Relaxed point defects in SeSr4Te2SiMg (P63/mmc)

Each is one defect in a periodic cell, named by the atoms that it adds and removes. Nearby atoms may have rearranged, and its site needn't be the most stable one. Unless it was free, the lattice is the bulk crystal's, which may come from another functional.

One Se vacancy (Mg14Se13Si14Sr56Te28), relaxed in r2SCAN+rVV10:
125
Lattice="-11.5016 3.9843 0 -9.2013 -7.9685 0 -2.3003 -3.9843 31.4948" pbc="T T T"
Se -16.093 -3.987 0
Se -11.504 -3.976 0
Se -6.895 -3.978 0
Se -13.808 -0.007 0
Se -9.199 -0.009 0
Se -4.61 0.002 0
Sr -13.797 -5.312 1.738
Sr -9.201 -5.297 1.734
Sr -16.105 -1.333 1.738
Sr -11.505 -1.324 1.738
Sr -6.901 -1.328 1.739
Sr -2.314 -1.335 1.734
Sr -9.188 2.648 1.735
Te -11.496 -6.643 3.7
Te -18.408 -2.659 3.7
Te -13.802 -2.656 3.706
Te -9.202 -2.659 3.703
Te -4.598 -2.656 3.703
Te -11.502 1.334 3.7
Te -6.902 1.33 3.703
Sr -9.201 -7.969 5.657
Sr -16.104 -3.983 5.656
Sr -11.502 -3.987 5.656
Sr -6.901 -3.986 5.655
Sr -13.8 0.001 5.656
Sr -9.203 0.001 5.655
Sr -4.599 0.001 5.655
Mg -16.102 -6.641 7.873
Mg -11.501 -6.641 7.873
Si -18.403 -5.313 7.874
Si -13.802 -5.313 7.873
Si -9.201 -5.312 7.874
Mg -18.403 -2.656 7.873
Mg -13.802 -2.656 7.873
Mg -9.201 -2.656 7.873
Mg -4.601 -2.656 7.873
Si -16.102 -1.328 7.873
Si -11.502 -1.328 7.873
Si -6.901 -1.328 7.873
Si -2.3 -1.328 7.874
Mg -11.502 1.328 7.873
Sr -9.201 -7.969 10.093
Sr -16.102 -3.985 10.092
Sr -11.501 -3.984 10.092
Sr -6.901 -3.984 10.092
Sr -13.802 0 10.092
Sr -9.201 0 10.092
Sr -4.601 0 10.092
Te -16.102 -6.641 12.043
Te -11.502 -6.641 12.043
Te -6.901 -6.64 12.043
Te -13.802 -2.656 12.043
Te -9.201 -2.656 12.043
Te -4.601 -2.656 12.043
Te -11.502 1.328 12.043
Sr -11.502 -9.297 14.01
Sr -18.403 -5.312 14.01
Sr -13.802 -5.312 14.01
Sr -9.201 -5.312 14.01
Sr -16.102 -1.328 14.01
Sr -11.502 -1.328 14.01
Sr -6.901 -1.328 14.01
Se -13.802 -7.969 15.747
Se -9.201 -7.969 15.747
Se -16.102 -3.984 15.747
Se -11.502 -3.984 15.747
Se -6.901 -3.984 15.747
Se -13.802 0 15.747
Se -9.201 0 15.747
Sr -16.102 -6.64 17.485
Sr -11.502 -6.64 17.485
Sr -6.901 -6.641 17.485
Sr -13.802 -2.656 17.485
Sr -9.201 -2.656 17.485
Sr -4.601 -2.656 17.485
Sr -11.502 1.328 17.485
Te -11.502 -9.296 19.452
Te -18.402 -5.312 19.451
Te -13.802 -5.312 19.451
Te -9.201 -5.312 19.452
Te -16.102 -1.328 19.451
Te -11.502 -1.328 19.451
Te -6.901 -1.328 19.451
Sr -18.402 -7.968 21.403
Sr -13.802 -7.968 21.403
Sr -9.201 -7.969 21.403
Sr -16.102 -3.984 21.403
Sr -11.502 -3.984 21.403
Sr -6.901 -3.984 21.403
Sr -13.802 0 21.402
Mg -11.502 -9.297 23.621
Si -20.703 -6.64 23.621
Si -16.102 -6.64 23.622
Si -11.502 -6.64 23.622
Si -6.901 -6.64 23.622
Mg -18.402 -5.312 23.622
Mg -13.802 -5.312 23.622
Mg -9.201 -5.312 23.622
Mg -4.6 -5.312 23.622
Si -13.802 -2.656 23.621
Si -9.201 -2.656 23.622
Si -4.601 -2.656 23.621
Mg -11.502 -1.328 23.622
Mg -6.901 -1.328 23.622
Sr -18.404 -7.969 25.84
Sr -13.8 -7.97 25.84
Sr -9.204 -7.969 25.839
Sr -16.102 -3.982 25.84
Sr -11.501 -3.982 25.839
Sr -6.899 -3.986 25.839
Sr -13.802 0 25.838
Te -16.101 -9.299 27.792
Te -11.502 -9.302 27.795
Te -18.405 -5.312 27.792
Te -13.801 -5.31 27.792
Te -9.201 -5.312 27.789
Te -4.596 -5.309 27.795
Te -11.507 -1.325 27.795
Sr -13.815 -10.617 29.76
Sr -20.689 -6.633 29.76
Sr -16.102 -6.64 29.756
Sr -11.499 -6.645 29.757
Sr -6.899 -6.636 29.757
Sr -13.802 -2.672 29.76
Sr -9.207 -2.656 29.757
